Relaxed surfaces of Y8W11O46 (P2)

Miller indices refer to the conventional cell with roughly a = 7.6 Å, b = 11.3 Å, c = 11.3 Å, beta = 109.6°. A slab's termination, or an adsorbate's site, needn't be the most stable one. Unless it was free, the lattice is the bulk crystal's, which may come from another functional.

A (001) slab (92 O, 22 W and 16 Y atoms, net moment 8 μB), relaxed in r2SCAN+U with the first 64 atoms held:
130
Lattice="11.3563 0 0 0 15.2066 0 0 0 26.01" pbc="T T F"
W 1.206 3.861 9.604
O 8.833 5.485 9.581
O 6.183 6.009 9.612
W 1.206 11.464 9.604
O 8.833 13.088 9.581
O 6.183 13.613 9.612
W 6.904 0.103 9.69
O 3.204 1.582 9.666
W 6.904 7.707 9.69
O 3.204 9.185 9.666
O 6.098 1.752 9.929
O 0.406 5.573 9.863
O 6.098 9.355 9.929
O 0.406 13.176 9.863
Y 1.404 0.1 10.011
Y 7.063 3.892 10.036
Y 1.404 7.703 10.011
Y 7.063 11.495 10.036
O 8.937 2.472 10.17
O 8.937 10.075 10.17
O 3.349 6.099 10.319
O 3.349 13.702 10.319
O 7.821 0.138 11.242
O 1.904 3.756 11.232
O 7.821 7.741 11.242
O 1.904 11.359 11.232
O 10.756 0.597 11.327
O 10.756 8.201 11.327
O 5.318 4.252 11.47
O 5.318 11.856 11.47
W 9.684 1.912 11.754
W 4.344 5.713 11.754
W 9.684 9.515 11.754
W 4.344 13.317 11.754
O 5.318 7.174 12.039
O 5.318 14.778 12.039
O 10.756 3.226 12.182
O 10.756 10.829 12.182
O 1.904 0.067 12.277
O 7.821 3.685 12.267
O 1.904 7.671 12.277
O 7.821 11.288 12.267
O 3.349 5.327 13.189
O 3.349 12.931 13.189
O 8.937 1.352 13.339
O 8.937 8.955 13.339
Y 1.404 3.723 13.498
Y 7.063 7.535 13.473
Y 1.404 11.326 13.498
Y 7.063 15.138 13.473
O 6.098 2.071 13.58
O 0.406 5.854 13.646
O 6.098 9.674 13.58
O 0.406 13.457 13.646
O 3.204 2.241 13.843
W 6.904 3.72 13.819
O 3.204 9.844 13.843
W 6.904 11.323 13.819
O 6.183 5.417 13.897
O 8.833 5.942 13.928
W 1.206 7.565 13.905
O 6.183 13.021 13.897
O 8.833 13.545 13.928
W 1.206 15.169 13.905
O 4.639 13.065 6.013
O 6.054 5.306 6.531
W 7.694 4.688 6.67
O 3.733 2.108 6.942
O 9.221 5.773 6.85
O 3.63 9.508 6.93
O 9.451 13.421 6.865
O 8.016 3.128 7.479
O 8.049 10.857 7.873
O 2.391 6.892 8.02
O 2.392 14.727 8.035
O 10.905 4.093 8.122
Y 4.364 5.735 8.147
Y 4.261 13.334 8.063
O 5.305 0.269 8.22
O 5.311 7.833 8.23
Y 9.863 9.629 8.248
O 10.922 11.625 8.206
Y 9.86 1.826 8.26
O 10.817 7.441 8.421
W 4.438 9.529 8.435
W 10.14 13.361 8.428
O 8.135 0.403 8.463
W 4.472 1.931 8.473
O 2.485 4.199 8.472
W 10.181 5.757 8.511
O 8.142 7.981 8.465
O 5.168 11.229 8.549
O 2.485 11.76 8.465
O 10.838 15.112 8.514
O 5.204 3.672 8.659
O 0.491 2.193 9.384
O 0.519 9.728 9.411
O 0.519 1.698 14.097
O 0.49 9.236 14.12
O 5.213 7.751 14.873
O 5.17 0.196 14.958
O 8.138 3.445 15.047
W 10.174 5.67 15.016
O 2.488 7.23 15.037
W 4.472 9.495 15.036
O 10.833 11.517 14.992
O 2.486 14.875 15.044
W 4.438 1.894 15.072
O 10.816 3.985 15.087
O 8.13 11.014 15.05
W 10.141 13.269 15.08
Y 9.859 9.584 15.239
Y 9.866 1.799 15.26
O 5.306 3.592 15.273
O 5.303 11.156 15.289
O 10.922 15.007 15.303
Y 4.34 5.68 15.352
O 10.913 7.336 15.385
Y 4.261 13.299 15.445
O 2.381 4.519 15.492
O 2.389 11.912 15.476
O 8.05 0.572 15.637
O 8.018 8.206 15.911
O 3.634 1.916 16.58
O 3.733 9.326 16.569
O 9.452 13.21 16.644
O 9.225 5.656 16.653
W 7.623 6.699 16.826
O 6.005 6.03 17.007
O 4.637 13.559 17.497

A (001) slab with H added as an adsorbate (1 H, 92 O, 22 W and 16 Y atoms, net moment 7 μB), relaxed in r2SCAN+U with the first 33 atoms held:
131
Lattice="11.3563 0 0 0 15.2066 0 0 0 26.01" pbc="T T F"
O 4.639 13.065 6.013
O 6.054 5.306 6.531
W 7.694 4.688 6.67
O 3.733 2.108 6.942
O 9.221 5.773 6.85
O 3.63 9.508 6.93
O 9.451 13.421 6.865
O 8.016 3.128 7.479
O 8.049 10.857 7.872
O 2.391 6.892 8.02
O 2.392 14.727 8.035
O 10.905 4.093 8.121
Y 4.364 5.735 8.147
Y 4.261 13.334 8.063
O 5.305 0.269 8.22
O 5.311 7.833 8.23
Y 9.863 9.629 8.248
O 10.922 11.625 8.206
Y 9.86 1.826 8.26
O 10.817 7.441 8.421
W 4.438 9.529 8.435
W 10.14 13.361 8.428
O 8.135 0.403 8.463
W 4.472 1.931 8.473
O 2.485 4.199 8.472
W 10.181 5.757 8.511
O 8.142 7.981 8.465
O 5.168 11.229 8.549
O 2.485 11.76 8.465
O 10.838 15.112 8.514
O 5.204 3.672 8.659
O 0.491 2.193 9.384
O 0.519 9.728 9.411
O 3.153 1.59 9.621
W 1.203 3.869 9.606
O 6.229 6.008 9.637
W 1.19 11.474 9.601
O 8.82 13.024 9.563
O 6.182 13.611 9.579
W 6.905 0.095 9.691
O 8.93 5.486 9.689
W 6.912 7.738 9.697
O 3.192 9.154 9.659
O 0.374 5.578 9.836
O 0.434 13.171 9.843
Y 7.074 11.514 9.942
Y 1.416 0.08 9.984
O 6.134 1.761 9.966
Y 7.038 3.854 10.012
Y 1.455 7.739 9.972
O 6.136 9.365 9.954
O 8.962 2.549 10.089
O 9.005 10.034 10.206
O 3.383 6.051 10.301
O 3.3 13.705 10.363
O 7.807 0.13 11.241
O 10.723 0.688 11.245
O 1.904 3.777 11.226
O 1.841 11.307 11.242
O 7.863 7.778 11.253
O 10.773 8.114 11.331
O 5.319 11.845 11.447
O 5.358 4.216 11.491
W 9.678 1.995 11.726
W 4.375 5.676 11.738
W 9.666 9.392 11.789
W 4.316 13.283 11.768
O 5.34 7.153 11.966
O 5.304 14.725 12.081
O 10.773 3.277 12.207
O 7.888 3.628 12.202
O 7.806 11.219 12.241
O 1.844 0.068 12.275
O 1.929 7.608 12.3
O 10.708 10.686 12.318
O 3.382 5.307 13.178
O 3.305 12.848 13.178
O 8.981 1.351 13.286
O 6.129 2.018 13.442
Y 7.019 7.511 13.419
O 8.946 8.815 13.419
Y 1.452 3.644 13.546
O 6.128 9.593 13.517
Y 1.395 11.313 13.561
Y 7.07 15.089 13.57
W 6.913 3.622 13.74
O 0.365 5.825 13.666
O 0.415 13.421 13.668
O 3.174 2.235 13.774
O 6.224 5.356 13.831
O 8.909 5.931 13.812
W 6.887 11.28 13.787
W 1.229 7.5 13.917
O 3.087 9.742 13.906
O 6.2 12.982 13.921
O 8.825 13.599 13.948
W 1.179 15.101 13.908
O 0.509 1.64 14.117
O 0.501 9.159 14.177
O 5.192 7.684 14.796
O 5.172 0.199 14.941
W 4.394 1.863 15.03
O 8.129 3.366 14.988
W 10.161 5.637 14.987
W 4.465 9.421 14.989
O 8.129 10.998 15.003
O 2.504 14.838 15.012
O 10.82 3.949 15.114
O 2.493 7.123 15.065
O 10.825 11.518 15.069
W 10.097 13.252 15.133
Y 9.879 1.793 15.225
O 5.32 3.502 15.223
O 5.27 11.099 15.187
Y 4.376 5.627 15.324
Y 9.86 9.536 15.257
O 10.923 14.954 15.36
O 2.442 4.431 15.507
O 10.889 7.272 15.45
O 2.388 11.853 15.513
Y 4.255 13.251 15.461
O 8.055 0.575 15.644
O 8.054 8.293 16.135
O 3.556 1.884 16.517
O 9.132 5.585 16.598
O 3.849 9.248 16.571
O 9.349 13.197 16.667
W 7.616 6.693 16.827
O 5.981 6.032 16.966
O 4.68 13.481 17.401
H 4.924 13.7 18.295

A (001) slab with H added as an adsorbate (1 H, 92 O, 22 W and 16 Y atoms, net moment 5 μB), relaxed in r2SCAN+U with the first 33 atoms held:
131
Lattice="11.3563 0 0 0 15.2066 0 0 0 26.01" pbc="T T F"
O 4.639 13.065 6.013
O 6.054 5.306 6.531
W 7.694 4.688 6.67
O 3.733 2.108 6.942
O 9.221 5.773 6.85
O 3.63 9.508 6.93
O 9.451 13.421 6.865
O 8.016 3.128 7.479
O 8.049 10.857 7.872
O 2.391 6.892 8.02
O 2.392 14.727 8.035
O 10.905 4.093 8.121
Y 4.364 5.735 8.147
Y 4.261 13.334 8.063
O 5.305 0.269 8.22
O 5.311 7.833 8.23
Y 9.863 9.629 8.248
O 10.922 11.625 8.206
Y 9.86 1.826 8.26
O 10.817 7.441 8.421
W 4.438 9.529 8.435
W 10.14 13.361 8.428
O 8.135 0.403 8.463
W 4.472 1.931 8.473
O 2.485 4.199 8.472
W 10.181 5.757 8.511
O 8.142 7.981 8.465
O 5.168 11.229 8.549
O 2.485 11.76 8.465
O 10.838 15.112 8.514
O 5.204 3.672 8.659
O 0.491 2.193 9.384
O 0.519 9.728 9.411
O 3.153 1.589 9.623
W 1.199 3.869 9.603
O 6.227 6.01 9.641
W 1.191 11.473 9.603
O 8.822 13.028 9.567
O 6.197 13.618 9.585
W 6.911 0.104 9.699
O 8.929 5.488 9.689
W 6.912 7.739 9.698
O 3.191 9.152 9.659
O 0.371 5.579 9.834
O 0.437 13.172 9.843
O 6.137 9.367 9.948
Y 7.084 11.508 9.93
Y 1.413 0.081 9.989
O 6.135 1.766 9.962
Y 7.044 3.856 10.006
Y 1.45 7.738 9.975
O 8.97 2.556 10.083
O 9.011 10.042 10.196
O 3.388 6.044 10.305
O 3.311 13.712 10.362
O 7.846 0.187 11.235
O 10.695 0.668 11.235
O 1.877 3.777 11.232
O 1.839 11.31 11.247
O 7.861 7.787 11.254
O 10.758 8.115 11.316
O 5.325 11.832 11.404
O 5.372 4.217 11.499
W 9.635 1.956 11.73
W 4.39 5.681 11.739
W 4.357 13.289 11.743
W 9.664 9.401 11.785
O 5.342 7.169 11.963
O 5.347 14.741 12.029
O 10.741 3.219 12.237
O 7.883 3.591 12.188
O 7.829 11.169 12.231
O 1.802 0.072 12.297
O 1.894 7.589 12.304
O 10.728 10.676 12.313
O 3.391 5.316 13.174
O 3.34 12.869 13.155
O 8.971 1.308 13.321
Y 7.024 7.52 13.422
O 8.958 8.808 13.418
O 6.137 2.014 13.461
O 6.125 9.599 13.509
Y 1.421 3.616 13.551
Y 1.412 11.304 13.57
Y 7.091 15.081 13.585
O 3.171 2.224 13.734
W 6.905 3.641 13.727
O 0.357 5.787 13.679
O 0.428 13.392 13.686
O 6.224 5.381 13.809
O 8.908 5.924 13.799
W 6.905 11.269 13.774
O 6.177 12.962 13.829
W 1.21 7.477 13.929
O 3.109 9.755 13.872
O 8.814 13.504 13.906
W 1.166 15.092 13.942
O 0.508 1.63 14.182
O 0.519 9.15 14.194
O 5.186 7.702 14.812
O 5.141 0.176 14.874
W 4.409 1.868 14.968
O 8.129 3.422 14.963
W 10.146 5.609 14.985
W 4.461 9.436 14.982
O 8.124 10.978 15.008
O 10.826 11.477 15.047
O 2.499 14.811 15.035
O 10.792 3.92 15.129
O 2.493 7.121 15.062
W 10.091 13.208 15.101
O 5.309 3.528 15.174
O 5.285 11.107 15.193
Y 9.815 1.749 15.253
Y 4.367 5.634 15.317
Y 9.86 9.51 15.259
O 10.903 14.923 15.331
O 10.886 7.253 15.434
Y 4.309 13.261 15.362
O 2.437 4.427 15.494
O 2.417 11.936 15.545
O 8.004 0.558 15.63
O 8.02 8.259 16.064
H 7.654 0.029 16.362
O 3.591 1.889 16.467
O 9.129 5.59 16.605
O 3.8 9.299 16.553
O 9.363 13.153 16.646
W 7.598 6.681 16.813
O 5.641 13.794 16.943
O 5.966 6.017 16.972

A (001) slab with H added as an adsorbate (1 H, 92 O, 22 W and 16 Y atoms, net moment 7 μB), relaxed in r2SCAN+U with the first 33 atoms held:
131
Lattice="11.3563 0 0 0 15.2066 0 0 0 26.01" pbc="T T F"
O 4.639 13.065 6.013
O 6.054 5.306 6.531
W 7.694 4.688 6.67
O 3.733 2.108 6.942
O 9.221 5.773 6.85
O 3.63 9.508 6.93
O 9.451 13.421 6.865
O 8.016 3.128 7.479
O 8.049 10.857 7.872
O 2.391 6.892 8.02
O 2.392 14.727 8.035
O 10.905 4.093 8.121
Y 4.364 5.735 8.147
Y 4.261 13.334 8.063
O 5.305 0.269 8.22
O 5.311 7.833 8.23
Y 9.863 9.629 8.248
O 10.922 11.625 8.206
Y 9.86 1.826 8.26
O 10.817 7.441 8.421
W 4.438 9.529 8.435
W 10.14 13.361 8.428
O 8.135 0.403 8.463
W 4.472 1.931 8.473
O 2.485 4.199 8.472
W 10.181 5.757 8.511
O 8.142 7.981 8.465
O 5.168 11.229 8.549
O 2.485 11.76 8.465
O 10.838 15.112 8.514
O 5.204 3.672 8.659
O 0.491 2.193 9.384
O 0.519 9.728 9.411
O 3.153 1.588 9.62
W 1.202 3.869 9.605
O 6.227 6.009 9.641
W 1.191 11.474 9.604
O 8.817 13.026 9.561
O 6.176 13.613 9.589
W 6.903 0.096 9.69
O 8.929 5.486 9.688
W 6.913 7.738 9.7
O 3.191 9.155 9.659
O 0.374 5.578 9.835
O 0.433 13.171 9.843
Y 7.076 11.513 9.943
Y 1.409 0.082 9.978
O 6.132 1.76 9.967
Y 7.038 3.856 10.015
Y 1.455 7.737 9.972
O 6.137 9.366 9.954
O 8.958 2.552 10.088
O 9.008 10.04 10.206
O 3.39 6.052 10.302
O 3.301 13.704 10.362
O 7.79 0.126 11.247
O 10.71 0.689 11.236
O 1.905 3.78 11.224
O 1.842 11.31 11.245
O 7.862 7.775 11.255
O 10.772 8.105 11.317
O 5.362 4.214 11.495
O 5.318 11.845 11.451
W 9.673 1.998 11.727
W 4.378 5.674 11.741
W 9.677 9.39 11.782
W 4.302 13.271 11.772
O 5.344 7.147 11.983
O 5.275 14.713 12.123
O 10.775 3.276 12.205
O 7.888 3.619 12.208
O 7.812 11.224 12.241
O 1.831 0.072 12.254
O 1.911 7.58 12.293
O 10.73 10.671 12.319
O 3.385 5.301 13.179
O 3.286 12.819 13.181
O 8.986 1.347 13.289
O 6.128 2.006 13.448
Y 7.028 7.508 13.435
O 8.958 8.809 13.409
Y 1.459 3.643 13.543
O 6.142 9.586 13.51
Y 1.422 11.31 13.585
Y 7.078 15.084 13.588
O 3.195 2.239 13.742
W 6.911 3.61 13.745
O 0.363 5.816 13.675
O 0.428 13.42 13.664
O 6.225 5.347 13.843
O 8.91 5.923 13.823
O 3.116 9.681 13.794
W 6.895 11.274 13.789
W 1.233 7.491 13.921
O 6.211 12.98 13.929
W 1.182 15.109 13.894
O 8.833 13.589 13.974
O 0.514 1.647 14.11
O 0.528 9.159 14.201
O 5.192 7.688 14.818
W 4.445 9.421 14.944
O 5.187 0.203 15.005
W 4.376 1.863 15.033
O 8.125 3.355 14.994
W 10.163 5.63 14.998
O 8.132 10.985 15.009
O 2.539 14.883 14.964
O 10.818 3.942 15.124
O 2.5 7.104 15.061
O 10.837 11.495 15.062
W 10.13 13.242 15.133
Y 9.886 1.786 15.23
O 5.315 3.49 15.231
Y 9.86 9.521 15.247
O 5.265 11.094 15.16
Y 4.375 5.619 15.33
O 10.943 14.955 15.347
Y 4.251 13.255 15.405
O 2.441 4.43 15.508
O 10.894 7.269 15.453
O 2.395 11.95 15.51
O 8.073 0.55 15.644
O 8.031 8.25 16.062
H 2.207 11.521 16.35
O 3.498 1.916 16.495
O 3.741 9.303 16.501
O 9.136 5.582 16.609
O 9.416 13.184 16.682
W 7.605 6.677 16.822
O 5.973 6.014 16.98
O 4.631 13.401 17.47

A (001) slab with H added as an adsorbate (1 H, 92 O, 22 W and 16 Y atoms, net moment 7 μB), relaxed in r2SCAN+U with the first 33 atoms held:
131
Lattice="11.3563 0 0 0 15.2066 0 0 0 26.01" pbc="T T F"
O 4.639 13.065 6.013
O 6.054 5.306 6.531
W 7.694 4.688 6.67
O 3.733 2.108 6.942
O 9.221 5.773 6.85
O 3.63 9.508 6.93
O 9.451 13.421 6.865
O 8.016 3.128 7.479
O 8.049 10.857 7.872
O 2.391 6.892 8.02
O 2.392 14.727 8.035
O 10.905 4.093 8.121
Y 4.364 5.735 8.147
Y 4.261 13.334 8.063
O 5.305 0.269 8.22
O 5.311 7.833 8.23
Y 9.863 9.629 8.248
O 10.922 11.625 8.206
Y 9.86 1.826 8.26
O 10.817 7.441 8.421
W 4.438 9.529 8.435
W 10.14 13.361 8.428
O 8.135 0.403 8.463
W 4.472 1.931 8.473
O 2.485 4.199 8.472
W 10.181 5.757 8.511
O 8.142 7.981 8.465
O 5.168 11.229 8.549
O 2.485 11.76 8.465
O 10.838 15.112 8.514
O 5.204 3.672 8.659
O 0.491 2.193 9.384
O 0.519 9.728 9.411
O 3.153 1.59 9.622
W 1.204 3.869 9.607
O 6.222 6.009 9.641
W 1.191 11.474 9.601
O 8.819 13.022 9.562
O 6.181 13.613 9.586
W 6.904 0.097 9.691
O 8.928 5.486 9.687
W 6.911 7.736 9.697
O 3.191 9.154 9.658
O 0.373 5.576 9.837
O 0.435 13.171 9.845
Y 7.073 11.51 9.943
Y 1.413 0.081 9.983
O 6.133 1.762 9.969
Y 7.035 3.859 10.02
Y 1.455 7.737 9.967
O 6.133 9.363 9.957
O 8.965 2.561 10.092
O 8.996 10.025 10.204
O 3.378 6.048 10.304
O 3.304 13.715 10.356
O 7.804 0.131 11.242
O 10.714 0.686 11.234
O 1.902 3.779 11.228
O 1.848 11.306 11.239
O 7.844 7.76 11.261
O 10.776 8.11 11.325
O 5.32 11.84 11.442
O 5.343 4.218 11.495
W 9.676 1.993 11.728
W 4.348 5.665 11.754
W 9.677 9.396 11.783
W 4.316 13.277 11.76
O 5.315 7.129 12.005
O 5.3 14.716 12.106
O 10.779 3.257 12.237
O 7.875 3.615 12.213
O 7.811 11.212 12.247
O 1.813 0.056 12.278
O 1.941 7.588 12.28
O 10.723 10.695 12.287
O 3.36 5.271 13.204
O 3.294 12.837 13.158
O 8.99 1.336 13.289
Y 7.024 7.506 13.441
O 8.955 8.82 13.407
O 6.142 1.991 13.467
O 6.124 9.581 13.514
Y 1.483 3.646 13.569
Y 1.404 11.301 13.556
Y 7.086 15.07 13.574
O 3.215 2.177 13.724
O 0.372 5.819 13.68
O 0.431 13.402 13.694
W 6.914 3.611 13.762
O 8.923 5.924 13.831
W 6.891 11.26 13.793
O 6.229 5.345 13.851
W 1.232 7.499 13.896
O 3.092 9.745 13.878
O 6.204 12.964 13.929
W 1.185 15.097 13.925
O 8.826 13.57 13.953
O 0.489 9.152 14.148
O 0.551 1.648 14.162
O 5.183 7.676 14.815
O 5.193 0.167 14.981
W 4.409 1.837 15.002
O 8.138 3.361 14.999
W 10.175 5.636 15.01
O 2.505 7.171 15.037
W 4.448 9.41 14.986
O 8.124 10.97 15.016
O 10.819 11.486 15.046
O 2.527 14.82 15.004
O 10.831 3.946 15.149
W 10.115 13.229 15.122
Y 9.885 1.789 15.223
O 5.324 3.485 15.212
O 5.268 11.083 15.193
Y 4.34 5.611 15.324
Y 9.859 9.508 15.259
O 10.925 14.951 15.336
Y 4.27 13.238 15.426
O 2.456 4.379 15.529
O 10.893 7.274 15.47
O 2.4 11.88 15.524
O 8.075 0.549 15.643
O 8.002 8.222 16.019
H 2.481 3.682 16.2
O 3.533 1.891 16.475
O 9.13 5.583 16.612
O 3.803 9.268 16.559
O 9.398 13.182 16.669
W 7.582 6.658 16.808
O 5.953 5.985 16.968
O 4.651 13.489 17.474

A (001) slab with H added as an adsorbate (1 H, 92 O, 22 W and 16 Y atoms, net moment 7 μB), relaxed in r2SCAN+U with the first 33 atoms held:
131
Lattice="11.3563 0 0 0 15.2066 0 0 0 26.01" pbc="T T F"
O 4.639 13.065 6.013
O 6.054 5.306 6.531
W 7.694 4.688 6.67
O 3.733 2.108 6.942
O 9.221 5.773 6.85
O 3.63 9.508 6.93
O 9.451 13.421 6.865
O 8.016 3.128 7.479
O 8.049 10.857 7.872
O 2.391 6.892 8.02
O 2.392 14.727 8.035
O 10.905 4.093 8.121
Y 4.364 5.735 8.147
Y 4.261 13.334 8.063
O 5.305 0.269 8.22
O 5.311 7.833 8.23
Y 9.863 9.629 8.248
O 10.922 11.625 8.206
Y 9.86 1.826 8.26
O 10.817 7.441 8.421
W 4.438 9.529 8.435
W 10.14 13.361 8.428
O 8.135 0.403 8.463
W 4.472 1.931 8.473
O 2.485 4.199 8.472
W 10.181 5.757 8.511
O 8.142 7.981 8.465
O 5.168 11.229 8.549
O 2.485 11.76 8.465
O 10.838 15.112 8.514
O 5.204 3.672 8.659
O 0.491 2.193 9.384
O 0.519 9.728 9.411
O 3.154 1.588 9.623
W 1.198 3.869 9.603
O 6.23 6.003 9.634
W 1.191 11.473 9.604
O 8.823 13.027 9.567
O 6.201 13.615 9.576
W 6.912 0.102 9.699
O 8.908 5.476 9.666
W 6.912 7.736 9.696
O 3.19 9.152 9.658
O 0.369 5.578 9.841
O 0.437 13.172 9.843
O 6.139 9.365 9.947
Y 7.084 11.506 9.927
Y 1.413 0.082 9.992
O 6.132 1.762 9.963
Y 7.039 3.846 10.015
Y 1.449 7.737 9.973
O 8.969 2.552 10.085
O 9.013 10.039 10.195
O 3.388 6.044 10.306
O 3.31 13.715 10.364
O 7.85 0.187 11.234
O 10.695 0.665 11.237
O 1.874 3.774 11.233
O 1.839 11.312 11.248
O 7.861 7.782 11.252
O 10.758 8.112 11.319
O 5.318 11.832 11.393
O 5.369 4.216 11.507
W 9.633 1.951 11.73
W 4.387 5.684 11.741
W 4.36 13.292 11.741
W 9.664 9.399 11.784
O 5.338 7.172 11.959
O 5.357 14.743 12.009
O 10.737 3.218 12.235
O 7.883 3.593 12.189
O 7.833 11.167 12.223
O 1.797 0.074 12.303
O 1.892 7.595 12.307
O 10.728 10.674 12.314
O 3.383 5.324 13.171
O 3.344 12.88 13.159
O 8.965 1.308 13.321
Y 7.018 7.526 13.419
O 8.954 8.808 13.416
O 6.131 2.023 13.456
O 6.119 9.607 13.503
Y 1.407 3.617 13.552
Y 1.413 11.309 13.574
Y 7.087 15.081 13.579
O 3.158 2.234 13.734
W 6.899 3.649 13.723
O 0.351 5.789 13.677
O 0.424 13.391 13.684
O 6.218 5.391 13.809
O 8.9 5.925 13.795
W 6.907 11.271 13.763
O 6.169 12.957 13.799
W 1.204 7.478 13.929
O 3.114 9.769 13.875
O 8.807 13.496 13.905
W 1.159 15.091 13.947
O 0.5 1.629 14.19
O 0.519 9.152 14.197
O 5.123 0.179 14.832
O 5.185 7.714 14.818
W 4.406 1.874 14.956
O 8.119 3.429 14.962
W 10.137 5.609 14.981
W 4.461 9.448 14.99
O 8.124 10.981 15.001
O 10.828 11.476 15.048
O 2.491 14.804 15.041
O 10.782 3.921 15.126
O 2.487 7.126 15.063
W 10.084 13.204 15.101
O 5.3 3.537 15.168
O 5.295 11.114 15.204
Y 9.796 1.742 15.256
Y 4.358 5.64 15.311
Y 9.857 9.512 15.258
Y 4.321 13.268 15.345
O 10.893 14.92 15.33
O 10.878 7.253 15.431
O 2.427 4.432 15.494
O 2.418 11.965 15.547
O 7.988 0.559 15.628
O 8.021 8.271 16.09
H 7.594 0.017 16.33
O 3.602 1.877 16.462
O 9.121 5.591 16.602
O 3.79 9.313 16.557
O 9.359 13.143 16.645
W 7.593 6.683 16.814
O 5.756 13.875 16.81
O 5.96 6.02 16.963

A (001) slab with H added as an adsorbate (1 H, 92 O, 22 W and 16 Y atoms, net moment 9 μB), relaxed in r2SCAN+U with the first 33 atoms held:
131
Lattice="11.3563 0 0 0 15.2066 0 0 0 26.01" pbc="T T F"
O 4.639 13.065 6.013
O 6.054 5.306 6.531
W 7.694 4.688 6.67
O 3.733 2.108 6.942
O 9.221 5.773 6.85
O 3.63 9.508 6.93
O 9.451 13.421 6.865
O 8.016 3.128 7.479
O 8.049 10.857 7.872
O 2.391 6.892 8.02
O 2.392 14.727 8.035
O 10.905 4.093 8.121
Y 4.364 5.735 8.147
Y 4.261 13.334 8.063
O 5.305 0.269 8.22
O 5.311 7.833 8.23
Y 9.863 9.629 8.248
O 10.922 11.625 8.206
Y 9.86 1.826 8.26
O 10.817 7.441 8.421
W 4.438 9.529 8.435
W 10.14 13.361 8.428
O 8.135 0.403 8.463
W 4.472 1.931 8.473
O 2.485 4.199 8.472
W 10.181 5.757 8.511
O 8.142 7.981 8.465
O 5.168 11.229 8.549
O 2.485 11.76 8.465
O 10.838 15.112 8.514
O 5.204 3.672 8.659
O 0.491 2.193 9.384
O 0.519 9.728 9.411
O 3.154 1.588 9.624
W 1.197 3.869 9.602
W 1.195 11.473 9.607
O 8.825 13.025 9.569
O 6.206 13.616 9.568
W 6.911 0.104 9.698
O 8.924 5.487 9.684
O 6.206 6.013 9.666
W 6.91 7.739 9.697
O 3.191 9.153 9.658
O 0.369 5.579 9.834
O 0.439 13.17 9.846
Y 7.081 11.51 9.925
Y 1.412 0.08 9.994
O 6.134 1.767 9.963
Y 7.038 3.861 10.024
Y 1.454 7.735 9.969
O 6.136 9.365 9.953
O 8.964 2.554 10.088
O 9.001 10.035 10.192
O 3.39 6.045 10.299
O 3.306 13.722 10.366
O 7.85 0.187 11.233
O 10.689 0.659 11.231
O 1.866 3.776 11.235
O 1.861 11.311 11.243
O 7.84 7.763 11.257
O 10.777 8.111 11.3
O 5.305 11.83 11.375
O 5.395 4.237 11.555
W 9.625 1.941 11.731
W 4.375 5.689 11.746
W 4.352 13.285 11.742
W 9.7 9.413 11.763
O 5.305 7.172 12.031
O 5.363 14.728 12.005
O 10.729 3.204 12.244
O 7.88 3.601 12.204
O 7.835 11.187 12.231
O 1.78 0.059 12.311
O 1.922 7.578 12.291
O 10.761 10.7 12.265
O 3.374 5.304 13.172
O 3.339 12.87 13.164
O 8.961 1.293 13.322
Y 7.034 7.559 13.449
O 8.972 8.833 13.377
O 6.14 2.014 13.473
O 6.089 9.618 13.491
Y 1.38 3.614 13.561
Y 1.42 11.296 13.569
Y 7.082 15.065 13.582
O 3.134 2.217 13.724
W 6.896 3.659 13.739
O 0.355 5.793 13.686
O 0.418 13.372 13.693
W 6.908 11.252 13.769
O 6.147 12.929 13.809
O 6.268 5.422 13.894
O 8.912 5.958 13.873
W 1.219 7.454 13.906
O 3.116 9.762 13.906
O 8.785 13.461 13.927
W 1.145 15.08 13.957
O 0.497 9.12 14.145
O 0.486 1.617 14.201
O 5.108 0.153 14.8
W 4.406 1.858 14.919
O 5.215 7.73 14.918
O 8.113 3.413 14.973
O 8.114 10.929 15.016
O 10.82 11.441 15.028
O 5.271 3.543 15.121
W 10.133 5.621 15.071
O 2.503 7.128 15.053
W 4.441 9.448 15.053
W 10.084 13.174 15.101
O 2.477 14.791 15.05
O 10.785 3.927 15.155
Y 9.864 9.467 15.242
Y 9.786 1.735 15.259
Y 4.326 5.63 15.306
O 5.298 11.09 15.268
O 10.875 14.901 15.326
Y 4.314 13.255 15.35
O 2.409 4.413 15.502
O 10.914 7.248 15.493
O 2.409 11.956 15.549
O 7.98 0.545 15.631
O 7.996 8.118 15.86
H 7.579 0.011 16.335
O 3.639 1.868 16.445
O 9.093 5.581 16.638
O 3.726 9.32 16.6
O 9.383 13.103 16.656
W 7.474 6.638 16.788
O 5.748 13.879 16.812
O 5.889 5.885 17.015
